Relaxed structures from a DFT study of the hcp Ru(10-10) / 3.5 O atoms per nm² / hcp Ru(10-10) junction

They can include metastable forms and reference structures, such as a clean host or a free molecule. Learned potentials proposed many of the starting structures, and made any amorphous part.

The stack (2 O and 99 Ru atoms), relaxed in r2SCAN under constraints:
101
Lattice="6.8862 0 0 3.1517 8.369 0 0 0 36" pbc="T T F"
Ru 5.824 0.837 6.5
Ru 3.7 2.511 6.5
Ru 1.576 4.185 6.5
Ru 6.338 5.858 6.5
Ru 4.214 7.532 6.5
Ru 3.443 0 7.281
Ru 1.319 1.674 7.281
Ru 6.081 3.348 7.281
Ru 3.957 5.021 7.281
Ru 8.719 6.695 7.281
Ru 0 0 8.842
Ru 4.762 1.674 8.842
Ru 2.638 3.348 8.842
Ru 7.4 5.021 8.842
Ru 5.276 6.695 8.842
Ru 2.381 0.837 9.623
Ru 7.143 2.511 9.623
Ru 5.019 4.185 9.623
Ru 2.895 5.858 9.623
Ru 7.657 7.532 9.623
Ru 5.823 0.841 11.179
Ru 3.699 2.513 11.189
Ru 1.575 4.184 11.181
Ru 6.335 5.861 11.193
Ru 4.215 7.532 11.189
Ru 3.445 0.004 11.975
Ru 1.321 1.677 11.976
Ru 6.083 3.349 11.975
Ru 3.952 5.019 11.971
Ru 8.715 6.696 11.974
Ru 6.883 0.006 13.517
Ru 4.764 1.672 13.541
Ru 2.644 3.345 13.536
Ru 7.402 5.024 13.531
Ru 5.271 6.695 13.519
Ru 2.384 0.848 14.308
Ru 7.149 2.508 14.328
Ru 5.024 4.175 14.315
Ru 2.884 5.859 14.306
Ru 7.66 7.535 14.308
Ru 4.126 7.53 15.837
Ru 5.848 0.826 15.873
Ru 3.701 2.528 15.875
Ru 8.451 4.21 15.901
Ru 6.356 5.805 15.871
Ru 3.514 0.091 16.693
Ru 1.326 1.689 16.699
Ru 6.083 3.325 16.667
Ru 3.918 4.98 16.677
Ru 8.745 6.71 16.701
O 5.432 7.009 17.144
Ru 7.496 5.028 18.221
Ru 4.811 1.635 18.252
Ru 2.659 3.341 18.258
Ru 3.17 8.368 18.266
O 5.829 5.81 18.911
Ru 4.943 4.083 19.038
Ru 2.912 5.82 19.047
Ru 2.431 0.86 19.057
Ru 7.178 2.5 19.061
Ru 7.714 7.576 19.076
Ru 5.859 0.827 20.613
Ru 3.717 2.504 20.63
Ru 1.613 4.174 20.626
Ru 4.242 7.543 20.63
Ru 6.416 5.931 20.729
Ru 3.476 0.027 21.401
Ru 1.353 1.686 21.399
Ru 6.107 3.33 21.405
Ru 3.976 5.026 21.399
Ru 8.766 6.691 21.416
Ru 3.204 8.362 22.947
Ru 4.8 1.675 22.969
Ru 2.671 3.349 22.966
Ru 7.446 5.009 22.978
Ru 5.318 6.694 22.962
Ru 2.423 0.839 23.759
Ru 7.181 2.507 23.754
Ru 5.057 4.183 23.754
Ru 2.942 5.856 23.759
Ru 7.705 7.536 23.76
Ru 5.865 0.837 25.321
Ru 3.741 2.511 25.321
Ru 1.616 4.185 25.321
Ru 6.378 5.859 25.321
Ru 4.254 7.533 25.321
Ru 3.484 0 26.102
Ru 1.36 1.674 26.102
Ru 6.122 3.348 26.102
Ru 3.997 5.022 26.102
Ru 8.76 6.696 26.102
Ru 0.041 0 27.663
Ru 4.803 1.674 27.663
Ru 2.679 3.348 27.663
Ru 7.441 5.022 27.663
Ru 5.316 6.696 27.663
Ru 2.422 0.837 28.444
Ru 7.184 2.511 28.444
Ru 5.06 4.185 28.444
Ru 2.935 5.859 28.444
Ru 7.697 7.533 28.444

The stack (2 O and 99 Ru atoms), relaxed in r2SCAN under constraints:
101
Lattice="6.8862 0 0 3.1517 8.369 0 0 0 36" pbc="T T F"
Ru 5.824 0.837 6.5
Ru 3.7 2.511 6.5
Ru 1.576 4.185 6.5
Ru 6.338 5.858 6.5
Ru 4.214 7.532 6.5
Ru 3.443 0 7.281
Ru 1.319 1.674 7.281
Ru 6.081 3.348 7.281
Ru 3.957 5.021 7.281
Ru 8.719 6.695 7.281
Ru 0 0 8.842
Ru 4.762 1.674 8.842
Ru 2.638 3.348 8.842
Ru 7.4 5.021 8.842
Ru 5.276 6.695 8.842
Ru 2.381 0.837 9.623
Ru 7.143 2.511 9.623
Ru 5.019 4.185 9.623
Ru 2.895 5.858 9.623
Ru 7.657 7.532 9.623
Ru 5.824 0.839 11.183
Ru 3.699 2.511 11.188
Ru 1.573 4.179 11.183
Ru 6.344 5.863 11.18
Ru 4.216 7.539 11.184
Ru 3.441 0.005 11.974
Ru 1.318 1.674 11.965
Ru 6.073 3.346 11.996
Ru 3.958 5.024 11.965
Ru 8.725 6.688 11.985
Ru 0.005 0.003 13.526
Ru 4.76 1.674 13.549
Ru 2.642 3.355 13.533
Ru 7.404 5.015 13.538
Ru 5.266 6.687 13.546
Ru 2.392 0.857 14.321
Ru 7.141 2.515 14.347
Ru 5.029 4.167 14.275
Ru 2.882 5.874 14.266
Ru 7.667 7.536 14.313
Ru 6.404 5.838 15.79
Ru 4.183 7.589 15.788
Ru 5.79 0.83 15.891
Ru 3.725 2.487 15.891
Ru 8.453 4.211 15.866
Ru 6.579 8.333 16.608
Ru 1.257 1.658 16.701
Ru 6.098 3.323 16.684
Ru 8.707 6.68 16.695
O 3.363 4.267 16.783
Ru 4.578 5.81 17.495
O 5.789 7.348 18.197
Ru 4.74 1.583 18.276
Ru 7.325 4.93 18.282
Ru 9.938 8.285 18.294
Ru 2.57 3.278 18.368
Ru 2.272 0.756 19.087
Ru 7.094 2.41 19.086
Ru 7.583 7.4 19.113
Ru 4.965 4.019 19.19
Ru 2.742 5.771 19.188
Ru 5.742 0.725 20.631
Ru 3.605 2.384 20.657
Ru 8.367 4.073 20.665
Ru 6.267 5.736 20.711
Ru 4.12 7.443 20.702
Ru 1.236 1.566 21.429
Ru 3.882 4.923 21.431
Ru 8.631 6.595 21.439
Ru 6.506 8.254 21.445
Ru 5.992 3.238 21.451
Ru 4.678 1.566 23.012
Ru 2.555 3.235 23.003
Ru 7.309 4.922 22.992
Ru 5.191 6.585 23.012
Ru 9.962 8.263 22.981
Ru 2.297 0.73 23.789
Ru 7.059 2.401 23.795
Ru 4.933 4.071 23.793
Ru 2.804 5.746 23.797
Ru 7.575 7.431 23.795
Ru 5.74 0.73 25.355
Ru 3.615 2.403 25.355
Ru 8.377 4.077 25.355
Ru 6.253 5.751 25.355
Ru 4.129 7.425 25.355
Ru 1.234 1.566 26.135
Ru 5.996 3.24 26.135
Ru 3.872 4.914 26.135
Ru 8.634 6.588 26.135
Ru 6.51 8.262 26.135
Ru 4.677 1.566 27.697
Ru 2.553 3.24 27.697
Ru 7.315 4.914 27.697
Ru 5.191 6.588 27.697
Ru 9.953 8.262 27.697
Ru 2.296 0.73 28.477
Ru 7.059 2.403 28.477
Ru 4.934 4.077 28.477
Ru 2.81 5.751 28.477
Ru 7.572 7.425 28.477

The stack (2 O and 98 Ru atoms), relaxed in r2SCAN under constraints:
100
Lattice="6.8862 0 0 3.1517 8.369 0 0 0 36" pbc="T T F"
Ru 5.824 0.837 6.5
Ru 3.7 2.511 6.5
Ru 1.576 4.185 6.5
Ru 6.338 5.858 6.5
Ru 4.214 7.532 6.5
Ru 3.443 0 7.281
Ru 1.319 1.674 7.281
Ru 6.081 3.348 7.281
Ru 3.957 5.021 7.281
Ru 8.719 6.695 7.281
Ru 0 0 8.842
Ru 4.762 1.674 8.842
Ru 2.638 3.348 8.842
Ru 7.4 5.021 8.842
Ru 5.276 6.695 8.842
Ru 2.381 0.837 9.623
Ru 7.143 2.511 9.623
Ru 5.019 4.185 9.623
Ru 2.895 5.858 9.623
Ru 7.657 7.532 9.623
Ru 5.82 0.844 11.213
Ru 3.712 2.503 11.196
Ru 1.589 4.176 11.203
Ru 6.34 5.85 11.179
Ru 4.204 7.529 11.181
Ru 6.582 8.345 11.93
Ru 1.332 1.667 11.987
Ru 6.077 3.351 11.964
Ru 3.974 5.023 11.973
Ru 8.708 6.702 11.99
Ru 4.741 1.688 13.475
Ru 2.635 3.393 13.528
Ru 7.386 5.018 13.539
Ru 3.189 8.352 13.52
Ru 5.279 6.681 13.569
Ru 2.295 0.87 14.285
Ru 7.158 2.516 14.332
Ru 2.887 5.859 14.317
Ru 7.718 7.499 14.313
Ru 5.023 4.18 14.362
O 4.071 0.889 15.218
Ru 1.6 4.204 15.844
Ru 6.355 5.836 15.903
Ru 4.223 7.507 15.892
Ru 5.923 0.789 15.974
Ru 1.288 1.711 16.571
Ru 6.131 3.361 16.645
Ru 4.001 5.032 16.636
Ru 8.752 6.667 16.7
O 3.132 1.606 17.335
Ru 2.64 3.37 18.231
Ru 7.468 5.006 18.231
Ru 5.331 6.682 18.191
Ru 3.201 8.349 18.216
Ru 4.911 1.632 18.262
Ru 7.171 2.513 19.034
Ru 5.079 4.184 18.992
Ru 2.971 5.851 19.017
Ru 7.722 7.473 19.026
Ru 2.463 0.805 19.081
Ru 5.872 0.829 20.562
Ru 3.773 2.519 20.617
Ru 1.652 4.162 20.558
Ru 6.384 5.844 20.573
Ru 4.283 7.518 20.585
Ru 1.384 1.653 21.329
Ru 8.769 6.688 21.337
Ru 6.647 8.361 21.345
Ru 6.151 3.339 21.357
Ru 4.022 5.014 21.359
Ru 4.828 1.655 22.915
Ru 2.692 3.336 22.912
Ru 7.463 5.01 22.921
Ru 5.34 6.682 22.917
Ru 3.216 8.352 22.915
Ru 2.445 0.821 23.703
Ru 7.202 2.499 23.707
Ru 5.079 4.171 23.701
Ru 2.958 5.841 23.701
Ru 7.724 7.516 23.708
Ru 5.884 0.824 25.264
Ru 3.76 2.498 25.264
Ru 1.636 4.171 25.264
Ru 6.398 5.845 25.264
Ru 4.274 7.519 25.264
Ru 1.379 1.661 26.045
Ru 6.141 3.334 26.045
Ru 4.017 5.008 26.045
Ru 8.779 6.682 26.045
Ru 6.655 8.356 26.045
Ru 4.822 1.661 27.606
Ru 2.698 3.334 27.606
Ru 7.46 5.008 27.606
Ru 5.336 6.682 27.606
Ru 3.212 8.356 27.606
Ru 2.441 0.824 28.387
Ru 7.203 2.498 28.387
Ru 5.079 4.171 28.387
Ru 2.955 5.845 28.387
Ru 7.717 7.519 28.387

The stack (2 O and 100 Ru atoms), relaxed in r2SCAN under constraints:
102
Lattice="6.8862 0 0 3.1517 8.369 0 0 0 36" pbc="T T F"
Ru 5.824 0.837 6.5
Ru 3.7 2.511 6.5
Ru 1.576 4.185 6.5
Ru 6.338 5.858 6.5
Ru 4.214 7.532 6.5
Ru 3.443 0 7.281
Ru 1.319 1.674 7.281
Ru 6.081 3.348 7.281
Ru 3.957 5.021 7.281
Ru 8.719 6.695 7.281
Ru 0 0 8.842
Ru 4.762 1.674 8.842
Ru 2.638 3.348 8.842
Ru 7.4 5.021 8.842
Ru 5.276 6.695 8.842
Ru 2.381 0.837 9.623
Ru 7.143 2.511 9.623
Ru 5.019 4.185 9.623
Ru 2.895 5.858 9.623
Ru 7.657 7.532 9.623
Ru 5.825 0.843 11.191
Ru 3.701 2.509 11.186
Ru 8.458 4.189 11.178
Ru 6.335 5.855 11.191
Ru 4.217 7.531 11.179
Ru 1.314 1.675 11.977
Ru 6.084 3.347 11.965
Ru 3.956 5.02 11.976
Ru 8.719 6.702 11.96
Ru 6.594 8.363 11.972
Ru 6.878 0.01 13.537
Ru 4.761 1.679 13.541
Ru 2.637 3.344 13.537
Ru 7.411 5.02 13.531
Ru 5.284 6.687 13.533
Ru 2.359 0.819 14.31
Ru 7.138 2.517 14.344
Ru 5.046 4.192 14.332
Ru 2.892 5.871 14.311
Ru 7.66 7.519 14.29
Ru 5.833 0.678 15.848
Ru 3.497 2.487 15.803
Ru 1.651 4.194 15.872
Ru 6.39 5.952 15.859
Ru 4.212 7.551 15.9
Ru 4.06 5.126 16.499
Ru 1.252 1.624 16.659
Ru 6.306 3.646 16.742
Ru 8.744 6.661 16.744
Ru 6.561 8.345 16.737
O 5.096 2.196 16.817
O 3.655 4.446 18.25
Ru 2.446 2.996 18.324
Ru 5.342 6.666 18.329
Ru 3.159 8.35 18.323
Ru 7.499 5.018 18.407
Ru 4.692 1.516 18.568
Ru 2.361 0.69 19.208
Ru 7.101 2.448 19.194
Ru 2.918 5.964 19.218
Ru 7.691 7.46 19.166
Ru 5.254 4.155 19.263
Ru 3.705 2.45 20.734
Ru 1.614 4.125 20.722
Ru 5.859 0.771 20.756
Ru 6.392 5.824 20.756
Ru 4.243 7.492 20.776
Ru 1.341 1.622 21.535
Ru 6.114 3.298 21.529
Ru 3.991 4.963 21.526
Ru 8.76 6.632 21.53
Ru 6.619 8.324 21.533
Ru 4.795 1.622 23.09
Ru 2.667 3.295 23.101
Ru 7.437 4.967 23.089
Ru 5.31 6.648 23.094
Ru 3.184 8.309 23.107
Ru 2.416 0.787 23.876
Ru 7.179 2.453 23.888
Ru 5.05 4.133 23.88
Ru 2.926 5.799 23.875
Ru 7.686 7.48 23.887
Ru 5.857 0.784 25.443
Ru 3.733 2.457 25.443
Ru 1.608 4.131 25.443
Ru 6.371 5.805 25.443
Ru 4.246 7.479 25.443
Ru 1.352 1.621 26.224
Ru 6.114 3.294 26.224
Ru 3.989 4.968 26.224
Ru 8.752 6.642 26.224
Ru 6.627 8.316 26.224
Ru 4.795 1.621 27.785
Ru 2.671 3.294 27.785
Ru 7.433 4.968 27.785
Ru 5.308 6.642 27.785
Ru 3.184 8.316 27.785
Ru 2.414 0.784 28.566
Ru 7.176 2.457 28.566
Ru 5.052 4.131 28.566
Ru 2.927 5.805 28.566
Ru 7.689 7.479 28.566

One of the parted halves (2 O and 49 Ru atoms), relaxed in r2SCAN with the first 20 atoms held:
51
Lattice="6.8862 0 0 3.1517 8.369 0 0 0 36" pbc="T T F"
Ru 5.824 0.837 6.5
Ru 3.7 2.511 6.5
Ru 1.576 4.185 6.5
Ru 6.338 5.858 6.5
Ru 4.214 7.532 6.5
Ru 3.443 0 7.281
Ru 1.319 1.674 7.281
Ru 6.081 3.348 7.281
Ru 3.957 5.021 7.281
Ru 8.719 6.695 7.281
Ru 0 0 8.842
Ru 4.762 1.674 8.842
Ru 2.638 3.348 8.842
Ru 7.4 5.021 8.842
Ru 5.276 6.695 8.842
Ru 2.381 0.837 9.623
Ru 7.143 2.511 9.623
Ru 5.019 4.185 9.623
Ru 2.895 5.858 9.623
Ru 7.657 7.532 9.623
Ru 5.823 0.836 11.185
Ru 3.701 2.512 11.176
Ru 8.458 4.178 11.181
Ru 6.343 5.862 11.178
Ru 4.209 7.533 11.18
Ru 3.433 0.005 11.962
Ru 1.326 1.666 11.97
Ru 6.071 3.353 11.978
Ru 3.956 5.026 11.954
Ru 8.73 6.682 11.985
Ru 4.743 1.677 13.55
Ru 2.646 3.351 13.54
Ru 0.014 0 13.558
Ru 7.395 5.011 13.557
Ru 5.263 6.689 13.55
Ru 2.384 0.855 14.305
Ru 7.177 2.493 14.307
Ru 4.99 4.212 14.31
Ru 2.923 5.842 14.33
Ru 7.639 7.513 14.304
Ru 5.767 0.828 15.824
Ru 3.708 2.54 15.806
Ru 1.601 4.177 15.84
Ru 6.32 5.87 15.782
Ru 4.233 7.526 15.86
Ru 6.111 3.283 16.506
Ru 8.679 6.768 16.518
Ru 6.682 8.248 16.616
Ru 1.206 1.745 16.662
O 1.828 0.088 17.562
O 7.789 3.502 17.608

One of the parted halves (1 O and 50 Ru atoms), relaxed in r2SCAN with the first 20 atoms held:
51
Lattice="6.8862 0 0 3.1517 8.369 0 0 0 36" pbc="T T F"
Ru 5.824 0.837 25.306
Ru 3.7 2.511 25.306
Ru 1.576 4.185 25.306
Ru 6.338 5.859 25.306
Ru 4.214 7.532 25.306
Ru 3.443 0 26.086
Ru 1.319 1.674 26.086
Ru 6.081 3.348 26.086
Ru 3.957 5.022 26.086
Ru 8.719 6.695 26.086
Ru 0 0 27.648
Ru 4.762 1.674 27.648
Ru 2.638 3.348 27.648
Ru 7.4 5.022 27.648
Ru 5.276 6.695 27.648
Ru 2.381 0.837 28.428
Ru 7.143 2.511 28.428
Ru 5.019 4.185 28.428
Ru 2.895 5.859 28.428
Ru 7.657 7.532 28.428
O 4.358 3.328 17.324
Ru 4.729 1.642 18.336
Ru 2.63 3.344 18.336
Ru 6.881 0.027 18.388
Ru 7.431 4.985 18.38
Ru 5.28 6.733 18.381
Ru 5.022 4.184 19.045
Ru 2.368 0.826 19.09
Ru 7.176 2.515 19.072
Ru 2.891 5.901 19.076
Ru 7.675 7.516 19.07
Ru 5.815 0.847 20.607
Ru 3.696 2.5 20.635
Ru 1.582 4.188 20.614
Ru 6.333 5.844 20.595
Ru 4.219 7.533 20.623
Ru 1.314 1.675 21.389
Ru 6.079 3.352 21.368
Ru 3.956 5.014 21.368
Ru 8.725 6.698 21.382
Ru 6.595 8.366 21.387
Ru 6.885 0.003 22.973
Ru 4.763 1.676 22.96
Ru 2.643 3.349 22.965
Ru 7.399 5.024 22.966
Ru 5.276 6.69 22.964
Ru 2.381 0.834 23.742
Ru 7.146 2.509 23.746
Ru 5.021 4.186 23.743
Ru 2.892 5.859 23.746
Ru 7.655 7.533 23.743

One of the parted halves (2 O and 50 Ru atoms), relaxed in r2SCAN with the first 20 atoms held:
52
Lattice="6.8862 0 0 3.1517 8.369 0 0 0 36" pbc="T T F"
Ru 5.824 0.837 25.306
Ru 3.7 2.511 25.306
Ru 1.576 4.185 25.306
Ru 6.338 5.859 25.306
Ru 4.214 7.532 25.306
Ru 3.443 0 26.086
Ru 1.319 1.674 26.086
Ru 6.081 3.348 26.086
Ru 3.957 5.022 26.086
Ru 8.719 6.695 26.086
Ru 0 0 27.648
Ru 4.762 1.674 27.648
Ru 2.638 3.348 27.648
Ru 7.4 5.022 27.648
Ru 5.276 6.695 27.648
Ru 2.381 0.837 28.428
Ru 7.143 2.511 28.428
Ru 5.019 4.185 28.428
Ru 2.895 5.859 28.428
Ru 7.657 7.532 28.428
O 5.685 5.032 17.323
O 3.131 1.807 17.376
Ru 4.84 1.59 18.33
Ru 2.554 3.455 18.319
Ru 7.418 4.987 18.335
Ru 5.306 6.698 18.336
Ru 10.019 8.366 18.392
Ru 2.366 0.84 19.03
Ru 7.109 2.456 19.082
Ru 5.028 4.199 19.064
Ru 2.85 5.865 19.068
Ru 7.671 7.496 19.102
Ru 5.819 0.829 20.636
Ru 3.713 2.534 20.615
Ru 1.574 4.172 20.612
Ru 4.23 7.535 20.607
Ru 6.328 5.865 20.651
Ru 3.441 0.007 21.369
Ru 1.323 1.665 21.367
Ru 6.082 3.351 21.376
Ru 3.955 5.017 21.373
Ru 8.716 6.691 21.396
Ru 4.755 1.676 22.956
Ru 2.638 3.341 22.954
Ru 7.393 5.016 22.975
Ru 5.273 6.696 22.958
Ru 3.156 8.361 22.978
Ru 2.381 0.833 23.744
Ru 7.143 2.51 23.747
Ru 5.015 4.184 23.74
Ru 2.892 5.856 23.747
Ru 7.658 7.535 23.744

One of the parted halves (1 O and 49 Ru atoms), relaxed in r2SCAN with the first 20 atoms held:
50
Lattice="6.8862 0 0 3.1517 8.369 0 0 0 36" pbc="T T F"
Ru 5.824 0.837 6.5
Ru 3.7 2.511 6.5
Ru 1.576 4.185 6.5
Ru 6.338 5.858 6.5
Ru 4.214 7.532 6.5
Ru 3.443 0 7.281
Ru 1.319 1.674 7.281
Ru 6.081 3.348 7.281
Ru 3.957 5.021 7.281
Ru 8.719 6.695 7.281
Ru 0 0 8.842
Ru 4.762 1.674 8.842
Ru 2.638 3.348 8.842
Ru 7.4 5.021 8.842
Ru 5.276 6.695 8.842
Ru 2.381 0.837 9.623
Ru 7.143 2.511 9.623
Ru 5.019 4.185 9.623
Ru 2.895 5.858 9.623
Ru 7.657 7.532 9.623
Ru 5.823 0.84 11.189
Ru 3.703 2.508 11.181
Ru 1.575 4.179 11.18
Ru 6.345 5.859 11.184
Ru 4.213 7.532 11.176
Ru 3.437 0.001 11.956
Ru 1.324 1.667 11.951
Ru 6.076 3.358 11.987
Ru 3.958 5.019 11.955
Ru 8.728 6.686 11.985
Ru 4.758 1.666 13.538
Ru 2.651 3.357 13.536
Ru 5.267 6.69 13.546
Ru 7.402 5.031 13.565
Ru 3.168 8.363 13.55
Ru 2.387 0.827 14.332
Ru 7.165 2.524 14.323
Ru 5.005 4.206 14.317
Ru 2.914 5.831 14.324
Ru 7.635 7.544 14.306
Ru 5.836 0.84 15.816
Ru 3.67 2.52 15.837
Ru 1.629 4.123 15.811
Ru 6.294 5.85 15.846
Ru 4.2 7.509 15.816
Ru 1.307 1.697 16.537
Ru 6.104 3.29 16.519
Ru 8.675 6.775 16.531
Ru 6.635 8.347 16.579
O 6.952 6.633 17.592

One of the parted halves (1 O and 50 Ru atoms), relaxed in r2SCAN with the first 20 atoms held:
51
Lattice="6.8862 0 0 3.1517 8.369 0 0 0 36" pbc="T T F"
Ru 5.824 0.837 25.306
Ru 3.7 2.511 25.306
Ru 1.576 4.185 25.306
Ru 6.338 5.859 25.306
Ru 4.214 7.532 25.306
Ru 3.443 0 26.086
Ru 1.319 1.674 26.086
Ru 6.081 3.348 26.086
Ru 3.957 5.022 26.086
Ru 8.719 6.695 26.086
Ru 0 0 27.648
Ru 4.762 1.674 27.648
Ru 2.638 3.348 27.648
Ru 7.4 5.022 27.648
Ru 5.276 6.695 27.648
Ru 2.381 0.837 28.428
Ru 7.143 2.511 28.428
Ru 5.019 4.185 28.428
Ru 2.895 5.859 28.428
Ru 7.657 7.532 28.428
O 3.044 1.696 17.323
Ru 4.77 1.678 18.337
Ru 2.671 3.38 18.336
Ru 6.856 0.037 18.38
Ru 7.406 4.995 18.388
Ru 5.273 6.657 18.381
Ru 2.378 0.838 19.045
Ru 7.111 2.506 19.072
Ru 5.033 4.196 19.09
Ru 2.877 5.875 19.07
Ru 7.662 7.49 19.076
Ru 5.819 0.834 20.614
Ru 3.704 2.522 20.634
Ru 1.585 4.175 20.607
Ru 6.334 5.858 20.623
Ru 4.22 7.547 20.594
Ru 3.445 0.008 21.368
Ru 1.321 1.67 21.368
Ru 6.086 3.347 21.389
Ru 3.957 5.025 21.387
Ru 8.713 6.693 21.382
Ru 4.757 1.673 22.964
Ru 2.637 3.346 22.96
Ru 7.401 5.019 22.974
Ru 5.276 6.701 22.964
Ru 3.153 8.367 22.966
Ru 2.379 0.836 23.743
Ru 7.14 2.513 23.746
Ru 5.019 4.188 23.742
Ru 2.897 5.857 23.743
Ru 7.66 7.532 23.746

One of the parted halves (2 O and 49 Ru atoms), relaxed in r2SCAN with the first 20 atoms held:
51
Lattice="6.8862 0 0 3.1517 8.369 0 0 0 36" pbc="T T F"
Ru 5.824 0.837 6.5
Ru 3.7 2.511 6.5
Ru 1.576 4.185 6.5
Ru 6.338 5.858 6.5
Ru 4.214 7.532 6.5
Ru 3.443 0 7.281
Ru 1.319 1.674 7.281
Ru 6.081 3.348 7.281
Ru 3.957 5.021 7.281
Ru 8.719 6.695 7.281
Ru 0 0 8.842
Ru 4.762 1.674 8.842
Ru 2.638 3.348 8.842
Ru 7.4 5.021 8.842
Ru 5.276 6.695 8.842
Ru 2.381 0.837 9.623
Ru 7.143 2.511 9.623
Ru 5.019 4.185 9.623
Ru 2.895 5.858 9.623
Ru 7.657 7.532 9.623
Ru 5.824 0.84 11.185
Ru 3.703 2.509 11.186
Ru 1.578 4.18 11.188
Ru 6.342 5.862 11.179
Ru 4.212 7.535 11.176
Ru 3.437 0.003 11.956
Ru 1.325 1.67 11.964
Ru 6.076 3.36 11.986
Ru 3.956 5.021 11.958
Ru 8.73 6.688 11.985
Ru 4.77 1.66 13.523
Ru 2.649 3.355 13.542
Ru 7.386 5.039 13.552
Ru 5.267 6.686 13.553
Ru 3.168 8.368 13.564
Ru 2.396 0.819 14.321
Ru 7.159 2.538 14.317
Ru 5.001 4.197 14.319
Ru 2.896 5.833 14.324
Ru 7.642 7.555 14.302
Ru 5.826 0.873 15.816
Ru 1.655 4.132 15.836
Ru 6.314 5.837 15.836
Ru 4.203 7.51 15.825
Ru 3.684 2.533 15.915
Ru 1.333 1.665 16.531
Ru 6.061 3.315 16.53
Ru 8.702 6.8 16.524
Ru 6.628 8.306 16.585
O 2.42 3.12 17.388
O 6.988 6.605 17.583

One of the parted halves (50 Ru atoms), relaxed in r2SCAN with the first 20 atoms held:
50
Lattice="6.8862 0 0 3.1517 8.369 0 0 0 36" pbc="T T F"
Ru 5.824 0.837 25.306
Ru 3.7 2.511 25.306
Ru 1.576 4.185 25.306
Ru 6.338 5.859 25.306
Ru 4.214 7.532 25.306
Ru 3.443 0 26.086
Ru 1.319 1.674 26.086
Ru 6.081 3.348 26.086
Ru 3.957 5.022 26.086
Ru 8.719 6.695 26.086
Ru 0 0 27.648
Ru 4.762 1.674 27.648
Ru 2.638 3.348 27.648
Ru 7.4 5.022 27.648
Ru 5.276 6.695 27.648
Ru 2.381 0.837 28.428
Ru 7.143 2.511 28.428
Ru 5.019 4.185 28.428
Ru 2.895 5.859 28.428
Ru 7.657 7.532 28.428
Ru 0.001 0.002 18.383
Ru 4.763 1.675 18.384
Ru 2.639 3.348 18.384
Ru 7.401 5.024 18.382
Ru 5.276 6.695 18.383
Ru 2.383 0.838 19.07
Ru 7.144 2.512 19.069
Ru 5.02 4.185 19.07
Ru 2.896 5.86 19.07
Ru 7.657 7.533 19.069
Ru 5.825 0.838 20.609
Ru 3.701 2.511 20.609
Ru 1.576 4.186 20.609
Ru 6.339 5.859 20.609
Ru 4.214 7.533 20.609
Ru 3.443 0 21.382
Ru 1.319 1.675 21.381
Ru 6.082 3.348 21.382
Ru 3.957 5.022 21.381
Ru 8.719 6.696 21.382
Ru 0 0 22.967
Ru 4.762 1.674 22.967
Ru 2.638 3.348 22.967
Ru 7.4 5.022 22.967
Ru 5.276 6.696 22.968
Ru 2.381 0.837 23.746
Ru 7.143 2.511 23.745
Ru 5.019 4.185 23.746
Ru 2.895 5.859 23.745
Ru 7.657 7.533 23.745

One of the parted halves (49 Ru atoms), relaxed in r2SCAN with the first 20 atoms held:
49
Lattice="6.8862 0 0 3.1517 8.369 0 0 0 36" pbc="T T F"
Ru 5.824 0.837 6.5
Ru 3.7 2.511 6.5
Ru 1.576 4.185 6.5
Ru 6.338 5.858 6.5
Ru 4.214 7.532 6.5
Ru 3.443 0 7.281
Ru 1.319 1.674 7.281
Ru 6.081 3.348 7.281
Ru 3.957 5.021 7.281
Ru 8.719 6.695 7.281
Ru 0 0 8.842
Ru 4.762 1.674 8.842
Ru 2.638 3.348 8.842
Ru 7.4 5.021 8.842
Ru 5.276 6.695 8.842
Ru 2.381 0.837 9.623
Ru 7.143 2.511 9.623
Ru 5.019 4.185 9.623
Ru 2.895 5.858 9.623
Ru 7.657 7.532 9.623
Ru 5.824 0.836 11.188
Ru 3.698 2.508 11.18
Ru 8.454 4.179 11.182
Ru 6.344 5.862 11.182
Ru 4.215 7.534 11.18
Ru 3.442 0.002 11.958
Ru 1.319 1.67 11.958
Ru 6.072 3.354 11.981
Ru 3.957 5.021 11.952
Ru 8.727 6.687 11.981
Ru 2.646 3.348 13.531
Ru 5.265 6.692 13.531
Ru 6.887 0.005 13.555
Ru 4.759 1.666 13.555
Ru 7.399 5.02 13.551
Ru 2.379 0.835 14.336
Ru 7.168 2.519 14.34
Ru 4.992 4.204 14.298
Ru 2.919 5.835 14.299
Ru 7.629 7.521 14.34
Ru 5.822 0.835 15.844
Ru 3.68 2.526 15.834
Ru 1.644 4.181 15.825
Ru 6.265 5.857 15.826
Ru 4.232 7.512 15.833
Ru 1.318 1.717 16.538
Ru 6.088 3.362 16.501
Ru 8.708 6.678 16.501
Ru 6.591 8.321 16.539

One of the parted halves (2 O and 50 Ru atoms), relaxed in r2SCAN with the first 20 atoms held:
52
Lattice="6.8862 0 0 3.1517 8.369 0 0 0 36" pbc="T T F"
Ru 5.824 0.837 25.306
Ru 3.7 2.511 25.306
Ru 1.576 4.185 25.306
Ru 6.338 5.859 25.306
Ru 4.214 7.532 25.306
Ru 3.443 0 26.086
Ru 1.319 1.674 26.086
Ru 6.081 3.348 26.086
Ru 3.957 5.022 26.086
Ru 8.719 6.695 26.086
Ru 0 0 27.648
Ru 4.762 1.674 27.648
Ru 2.638 3.348 27.648
Ru 7.4 5.022 27.648
Ru 5.276 6.695 27.648
Ru 2.381 0.837 28.428
Ru 7.143 2.511 28.428
Ru 5.019 4.185 28.428
Ru 2.895 5.859 28.428
Ru 7.657 7.532 28.428
O 6.476 1.666 17.324
O 2.142 4.884 17.377
Ru 4.744 1.704 18.336
Ru 2.719 3.237 18.318
Ru 7.319 5.103 18.329
Ru 10.003 8.365 18.336
Ru 5.293 6.695 18.392
Ru 2.907 5.853 19.029
Ru 2.423 0.828 19.068
Ru 7.133 2.496 19.065
Ru 5.051 4.237 19.082
Ru 7.64 7.566 19.102
Ru 3.699 2.521 20.611
Ru 8.447 4.159 20.615
Ru 6.341 5.865 20.636
Ru 4.195 7.527 20.607
Ru 5.832 0.828 20.65
Ru 3.443 0.002 21.396
Ru 1.318 1.676 21.373
Ru 6.078 3.343 21.376
Ru 3.951 5.029 21.366
Ru 8.719 6.686 21.369
Ru 4.767 1.678 22.975
Ru 2.636 3.353 22.954
Ru 7.406 5.019 22.956
Ru 5.27 6.702 22.978
Ru 3.153 8.367 22.958
Ru 2.383 0.839 23.747
Ru 7.146 2.51 23.74
Ru 5.017 4.184 23.747
Ru 2.894 5.861 23.744
Ru 7.654 7.529 23.744
